Relaxed crystal structures

YAu4Si2 (Cmmm), relaxed in r2SCAN:
{"group": "Cmmm", "cell": {"a": 4.319, "b": 13.705, "c": 4.311}, "sites": [["Y", "2a", 0, 0, 0], ["Au", "4i", 0, 0.3272, 0], ["Au", "4j", 0, 0.1714, 0.5], ["Si", "4j", 0, 0.4154, 0.5]]}

LaCu4Si2 (Cmmm), relaxed in r2SCAN:
{"group": "Cmmm", "cell": {"a": 4.138, "b": 12.614, "c": 4.156}, "sites": [["La", "2a", 0, 0, 0], ["Cu", "4i", 0, 0.3091, 0], ["Cu", "4j", 0, 0.1927, 0.5], ["Si", "4j", 0, 0.4003, 0.5]]}

YPd4Si2 (P42/mnm), relaxed in r2SCAN:
{"group": "P4_2/mnm", "cell": {"a": 7.83, "c": 3.709}, "sites": [["Y", "2a", 0, 0, 0], ["Pd", "8i", 0.1795, 0.5739, 0], ["Si", "4f", 0.2733, 0.2733, 0]]}

YPd4Si2 (Pnma), relaxed in r2SCAN:
{"group": "Pnma", "cell": {"a": 11.829, "b": 4.252, "c": 8.87}, "sites": [["Y", "4c", 0.1745, 0.25, 0.1689], ["Pd", "4c", 0.1513, 0.25, 0.5096], ["Pd", "4c", 0.237, 0.25, 0.8582], ["Pd", "4c", 0.4492, 0.25, 0.1701], ["Pd", "4c", 0.5047, 0.25, 0.6128], ["Si", "4c", 0.3603, 0.25, 0.4213], ["Si", "4c", 0.4418, 0.25, 0.8849]]}

CaPd4Si2 (P42/mnm), relaxed in r2SCAN:
{"group": "P4_2/mnm", "cell": {"a": 7.83, "c": 3.728}, "sites": [["Ca", "2a", 0, 0, 0], ["Pd", "8i", 0.1774, 0.5741, 0], ["Si", "4f", 0.2707, 0.2707, 0]]}

CaPt4Si2 (Pnma), relaxed in r2SCAN:
{"group": "Pnma", "cell": {"a": 11.915, "b": 4.022, "c": 9.687}, "sites": [["Ca", "4c", 0.1906, 0.25, 0.1793], ["Pt", "4c", 0.1215, 0.25, 0.5102], ["Pt", "4c", 0.245, 0.25, 0.8982], ["Pt", "4c", 0.4468, 0.25, 0.1995], ["Pt", "4c", 0.5035, 0.25, 0.6063], ["Si", "4c", 0.3643, 0.25, 0.4262], ["Si", "4c", 0.4466, 0.25, 0.8634]]}

ScRh4Si2 (P42/mnm), relaxed in r2SCAN:
{"group": "P4_2/mnm", "cell": {"a": 7.533, "c": 3.664}, "sites": [["Sc", "2a", 0, 0, 0], ["Rh", "8i", 0.1777, 0.5674, 0], ["Si", "4f", 0.2666, 0.2666, 0]]}
